Relaxed structures from a DFT study of these cases:
- MoO2Cl2 adsorbed on a full inhibitor layer of hexamethyldisilazane (bound by SiMe3(NHSiMe3) → Si2C6H18N* + ½ H2; 1.7 per nm²) on bare TiN(100)
- the reaction [C6H18NSi2]* + MoO2Cl2 → Cl* + [C6H18NSi2]MoO2Cl* at a full inhibitor layer of hexamethyldisilazane (bound by SiMe3(NHSiMe3) → Si2C6H18N* + ½ H2; 1.7 per nm²) on bare TiN(100)
- MoO2Cl2 adsorbed on a full inhibitor layer of hexamethyldisilazane (bound by SiMe3(NHSiMe3) → Si2C6H18N* + ½ H2; 1.7 per nm²), less one molecule per cell, on bare TiN(100)
- the reaction MoO2Cl2 → MoO2Cl* + Cl* at a full inhibitor layer of hexamethyldisilazane (bound by SiMe3(NHSiMe3) → Si2C6H18N* + ½ H2; 1.7 per nm²), less one molecule per cell, on bare TiN(100)

They can include metastable forms and reference structures, such as a clean host or a free molecule. Learned potentials proposed many of the starting structures, and made any amorphous part.

A slab (C12H36N82Si4Ti80), relaxed in r2SCAN+rVV10 with the first 80 atoms held:
214
Lattice="13.3585 0 0 0 13.3585 0 0 0 25" pbc="T T F"
N 0 0 6
N 6.679 0 6
Ti 4.676 0.668 6
Ti 11.355 0.668 6
N 2.672 1.336 6
N 9.351 1.336 6
Ti 0.668 2.004 6
Ti 7.347 2.004 6
N 5.343 2.672 6
N 12.023 2.672 6
Ti 3.34 3.34 6
Ti 10.019 3.34 6
N 1.336 4.008 6
N 8.015 4.008 6
Ti 6.011 4.676 6
Ti 12.691 4.676 6
N 4.008 5.343 6
N 10.687 5.343 6
Ti 2.004 6.011 6
Ti 8.683 6.011 6
N 0 6.679 6
N 6.679 6.679 6
Ti 4.676 7.347 6
Ti 11.355 7.347 6
N 2.672 8.015 6
N 9.351 8.015 6
Ti 0.668 8.683 6
Ti 7.347 8.683 6
N 5.343 9.351 6
N 12.023 9.351 6
Ti 3.34 10.019 6
Ti 10.019 10.019 6
N 1.336 10.687 6
N 8.015 10.687 6
Ti 6.011 11.355 6
Ti 12.691 11.355 6
N 4.008 12.023 6
N 10.687 12.023 6
Ti 2.004 12.691 6
Ti 8.683 12.691 6
Ti 0 0 8.112
Ti 6.679 0 8.112
N 4.676 0.668 8.112
N 11.355 0.668 8.112
Ti 2.672 1.336 8.112
Ti 9.351 1.336 8.112
N 0.668 2.004 8.112
N 7.347 2.004 8.112
Ti 5.343 2.672 8.112
Ti 12.023 2.672 8.112
N 3.34 3.34 8.112
N 10.019 3.34 8.112
Ti 1.336 4.008 8.112
Ti 8.015 4.008 8.112
N 6.011 4.676 8.112
N 12.691 4.676 8.112
Ti 4.008 5.343 8.112
Ti 10.687 5.343 8.112
N 2.004 6.011 8.112
N 8.683 6.011 8.112
Ti 0 6.679 8.112
Ti 6.679 6.679 8.112
N 4.676 7.347 8.112
N 11.355 7.347 8.112
Ti 2.672 8.015 8.112
Ti 9.351 8.015 8.112
N 0.668 8.683 8.112
N 7.347 8.683 8.112
Ti 5.343 9.351 8.112
Ti 12.023 9.351 8.112
N 3.34 10.019 8.112
N 10.019 10.019 8.112
Ti 1.336 10.687 8.112
Ti 8.015 10.687 8.112
N 6.011 11.355 8.112
N 12.691 11.355 8.112
Ti 4.008 12.023 8.112
Ti 10.687 12.023 8.112
N 2.004 12.691 8.112
N 8.683 12.691 8.112
N 6.676 0.005 10.24
N 13.356 0.005 10.244
Ti 4.639 0.679 10.244
Ti 11.323 0.671 10.236
Ti 0.704 1.993 10.245
Ti 7.379 2 10.235
N 5.346 2.667 10.244
N 12.025 2.666 10.241
Ti 3.321 3.316 10.238
Ti 9.993 3.306 10.24
N 1.334 4.004 10.237
N 8.011 4.004 10.231
Ti 6.015 4.662 10.232
Ti 12.696 4.669 10.222
N 4.007 5.335 10.244
N 10.685 5.333 10.237
Ti 2 5.999 10.223
Ti 8.678 5.996 10.214
N -0.001 6.677 10.234
N 6.677 6.675 10.236
Ti 11.355 7.349 10.217
Ti 4.673 7.35 10.219
N 2.672 8.015 10.238
N 9.351 8.015 10.234
Ti 0.671 8.68 10.217
Ti 7.346 8.681 10.217
N 5.344 9.353 10.236
N 12.026 9.355 10.234
Ti 3.344 10.031 10.223
Ti 10.024 10.034 10.214
N 1.337 10.695 10.243
N 8.016 10.697 10.237
Ti 6.005 11.36 10.223
Ti 12.687 11.369 10.232
N 4.01 12.027 10.237
N 10.691 12.026 10.23
Ti 2.023 12.715 10.238
Ti 8.709 12.723 10.24
N 2.672 1.336 10.279
N 9.351 1.335 10.273
Ti 0.022 0.002 12.246
Ti 6.701 0.003 12.223
Ti 5.324 2.668 12.247
Ti 11.999 2.667 12.223
Ti 4.015 5.36 12.227
Ti 10.696 5.361 12.216
Ti 0.002 6.685 12.225
Ti 6.679 6.684 12.225
Ti 2.671 8.015 12.228
Ti 9.351 8.015 12.219
Ti 5.342 9.345 12.227
Ti 12.024 9.346 12.223
Ti 1.329 10.67 12.227
Ti 8.006 10.669 12.217
N 11.352 0.676 12.346
N 7.35 1.996 12.346
Ti 1.334 4.012 12.268
Ti 8.012 4.005 12.263
N 8.689 6.027 12.347
N 10.014 10.003 12.348
Ti 4.007 12.02 12.268
Ti 10.691 12.024 12.263
N 4.678 0.668 12.371
N 0.666 2.004 12.373
N 3.347 3.349 12.364
N 10.024 3.338 12.381
N 6.002 4.683 12.372
N 12.674 4.682 12.355
N 2.005 6.019 12.378
N 4.675 7.348 12.389
N 11.354 7.347 12.386
N 0.668 8.683 12.387
N 7.348 8.683 12.388
N 3.339 10.011 12.379
N 6.027 11.348 12.356
N 12.7 11.347 12.37
N 1.995 12.681 12.365
N 8.678 12.692 12.38
Ti 2.672 1.337 12.597
Ti 9.347 1.335 12.66
H 8.651 4.785 14.273
H 10.083 11.221 14.286
H 7.239 3.65 14.403
H 0.207 4.021 14.39
H 5.115 12.014 14.367
H 11.444 12.421 14.376
H 2.004 4.134 14.507
H 3.322 11.888 14.532
H 5.166 2.68 14.6
H 0.169 13.348 14.609
N 2.669 1.334 14.677
N 9.34 1.329 14.734
H 12.297 1.285 14.728
H 6.403 1.39 14.729
C 8.1 4.089 14.917
C 10.614 11.948 14.91
H 7.376 12.093 14.897
C 1.082 3.799 15.006
H 11.317 3.903 14.961
C 4.254 12.231 15.006
C 13.181 0.853 15.201
C 5.514 1.82 15.196
Si 4.031 0.685 15.498
Si 1.309 1.987 15.499
Si 9.213 2.781 15.679
H 7.665 4.727 15.691
H 11.096 11.344 15.683
Si 9.46 13.226 15.667
C 10.874 3.624 15.924
H 0.986 4.444 15.884
H 4.384 11.589 15.882
C 7.805 12.359 15.869
H 12.845 0.418 16.147
H 5.845 2.262 16.141
H 11.594 2.988 16.444
H 7.925 11.432 16.438
H 7.073 12.977 16.393
H 10.758 4.542 16.509
C 10.179 0.065 17.408
C 3.996 0.544 17.375
C 1.35 2.127 17.376
C 8.449 2.568 17.4
H 10.916 0.865 17.494
H 7.741 1.74 17.47
H 4.958 0.09 17.641
H 0.39 2.585 17.644
H 7.898 3.481 17.64
H 2.132 2.79 17.749
H 10.687 12.49 17.665
H 3.217 13.236 17.749
H 1.416 1.179 17.908
H 3.927 1.491 17.907
H 9.417 0.236 18.167
H 9.196 2.427 18.18

A slab (C12Cl2H36MoN82O2Si4Ti80), relaxed in r2SCAN+rVV10 with the first 80 atoms held:
219
Lattice="13.3585 0 0 0 13.3585 0 0 0 25" pbc="T T F"
N 0 0 6
N 6.679 0 6
Ti 4.676 0.668 6
Ti 11.355 0.668 6
N 2.672 1.336 6
N 9.351 1.336 6
Ti 0.668 2.004 6
Ti 7.347 2.004 6
N 5.343 2.672 6
N 12.023 2.672 6
Ti 3.34 3.34 6
Ti 10.019 3.34 6
N 1.336 4.008 6
N 8.015 4.008 6
Ti 6.011 4.676 6
Ti 12.691 4.676 6
N 4.008 5.343 6
N 10.687 5.343 6
Ti 2.004 6.011 6
Ti 8.683 6.011 6
N 0 6.679 6
N 6.679 6.679 6
Ti 4.676 7.347 6
Ti 11.355 7.347 6
N 2.672 8.015 6
N 9.351 8.015 6
Ti 0.668 8.683 6
Ti 7.347 8.683 6
N 5.343 9.351 6
N 12.023 9.351 6
Ti 3.34 10.019 6
Ti 10.019 10.019 6
N 1.336 10.687 6
N 8.015 10.687 6
Ti 6.011 11.355 6
Ti 12.691 11.355 6
N 4.008 12.023 6
N 10.687 12.023 6
Ti 2.004 12.691 6
Ti 8.683 12.691 6
Ti 0 0 8.112
Ti 6.679 0 8.112
N 4.676 0.668 8.112
N 11.355 0.668 8.112
Ti 2.672 1.336 8.112
Ti 9.351 1.336 8.112
N 0.668 2.004 8.112
N 7.347 2.004 8.112
Ti 5.343 2.672 8.112
Ti 12.023 2.672 8.112
N 3.34 3.34 8.112
N 10.019 3.34 8.112
Ti 1.336 4.008 8.112
Ti 8.015 4.008 8.112
N 6.011 4.676 8.112
N 12.691 4.676 8.112
Ti 4.008 5.343 8.112
Ti 10.687 5.343 8.112
N 2.004 6.011 8.112
N 8.683 6.011 8.112
Ti 0 6.679 8.112
Ti 6.679 6.679 8.112
N 4.676 7.347 8.112
N 11.355 7.347 8.112
Ti 2.672 8.015 8.112
Ti 9.351 8.015 8.112
N 0.668 8.683 8.112
N 7.347 8.683 8.112
Ti 5.343 9.351 8.112
Ti 12.023 9.351 8.112
N 3.34 10.019 8.112
N 10.019 10.019 8.112
Ti 1.336 10.687 8.112
Ti 8.015 10.687 8.112
N 6.011 11.355 8.112
N 12.691 11.355 8.112
Ti 4.008 12.023 8.112
Ti 10.687 12.023 8.112
N 2.004 12.691 8.112
N 8.683 12.691 8.112
N 13.354 0.004 10.24
Ti 4.64 0.688 10.234
Ti 11.322 0.676 10.232
Ti 0.704 1.986 10.24
Ti 7.382 1.997 10.228
N 5.349 2.667 10.24
N 12.03 2.668 10.236
Ti 3.321 3.325 10.247
Ti 9.996 3.298 10.232
N 1.338 4.011 10.243
N 8.013 4.009 10.231
Ti 5.996 4.665 10.237
Ti 12.701 4.668 10.218
N 10.691 5.331 10.233
Ti 2.037 6.013 10.231
Ti 8.694 6.019 10.214
N -0.001 6.676 10.236
N 6.676 6.674 10.232
Ti 11.329 7.359 10.206
Ti 0.688 8.673 10.207
Ti 7.349 8.68 10.215
N 12.028 9.354 10.236
Ti 3.354 10.001 10.215
Ti 10.007 10.006 10.211
N 1.336 10.697 10.244
N 8.013 10.699 10.239
Ti 5.993 11.332 10.223
Ti 12.673 11.377 10.231
N 4.007 12.023 10.241
N 10.684 12.019 10.23
Ti 2.023 12.714 10.238
Ti 8.713 12.726 10.239
N 6.673 13.354 10.242
N 2.671 1.337 10.27
N 9.351 1.333 10.26
N 4.012 5.34 10.275
Ti 4.665 7.375 10.287
N 2.671 8.015 10.265
N 9.348 8.016 10.257
N 5.353 9.354 10.252
Ti 0.022 0.007 12.246
Ti 6.708 0.01 12.22
Ti 5.331 2.657 12.243
Ti 11.995 2.669 12.22
Ti 10.691 5.365 12.214
Ti 6.778 6.653 12.206
Ti 13.348 6.679 12.216
Ti 12.01 9.348 12.222
Ti 1.304 10.683 12.221
Ti 8.007 10.665 12.218
N 11.348 0.675 12.343
N 7.357 1.989 12.343
N 3.348 3.334 12.348
Ti 1.321 3.994 12.271
Ti 8.025 3.971 12.261
N 6.034 4.667 12.33
N 12.673 4.678 12.342
N 1.976 6.004 12.337
N 8.709 6.004 12.312
N 11.367 7.343 12.335
N 0.615 8.7 12.324
N 7.357 8.681 12.298
N 10.013 10.017 12.307
N 3.318 10.054 12.287
N 6.032 11.359 12.335
Ti 4.007 12.033 12.268
Ti 10.691 12.03 12.266
N 4.676 0.666 12.362
N 0.667 2.001 12.368
N 10.027 3.325 12.372
Ti 4.013 5.336 12.371
N 4.754 7.324 12.372
Ti 9.382 8.023 12.446
N 12.693 11.352 12.369
N 1.993 12.686 12.356
N 8.679 12.696 12.373
Ti 2.618 8.03 12.495
Ti 5.343 9.349 12.527
Ti 2.672 1.336 12.629
Ti 9.351 1.327 12.702
H 8.648 4.796 14.265
Mo 4.196 7.688 14.346
H 10.066 11.196 14.269
H 5.077 11.981 14.333
H 7.216 3.673 14.396
H 0.149 3.982 14.376
O 5.291 9.204 14.426
H 11.442 12.391 14.38
H 1.953 4.139 14.473
O 2.486 8.213 14.495
H 3.284 11.869 14.528
H 5.179 2.647 14.564
H 0.182 13.33 14.602
N 2.667 1.342 14.662
H 6.409 1.347 14.734
N 9.331 1.318 14.722
H 12.299 1.259 14.733
Cl 9.337 8.009 14.805
H 11.31 3.862 14.934
C 8.094 4.093 14.898
C 10.595 11.926 14.894
H 7.331 12.119 14.88
C 1.04 3.786 14.977
Cl 4.328 5.37 14.972
C 4.226 12.218 14.978
C 13.19 0.831 15.197
C 5.515 1.793 15.175
Si 4.029 0.665 15.486
Si 1.3 1.989 15.495
Si 9.197 2.783 15.671
H 7.675 4.739 15.674
H 11.052 11.306 15.669
Si 9.444 13.2 15.658
H 0.949 4.446 15.844
H 4.377 11.561 15.838
C 10.862 3.615 15.903
C 7.785 12.348 15.85
H 12.861 0.387 16.142
H 5.833 2.256 16.114
H 11.575 2.992 16.447
H 7.908 11.394 16.372
H 7.068 12.948 16.415
H 10.745 4.555 16.451
C 10.173 0.056 17.389
C 3.984 0.529 17.359
H 7.723 1.72 17.442
C 1.359 2.145 17.365
C 8.425 2.554 17.381
H 10.898 0.869 17.465
H 4.942 0.065 17.626
H 0.401 2.603 17.637
H 7.867 3.462 17.62
H 10.697 12.49 17.644
H 2.142 2.819 17.717
H 3.201 13.226 17.731
H 1.436 1.205 17.907
H 3.924 1.477 17.889
H 9.415 0.217 18.153
H 9.17 2.416 18.163
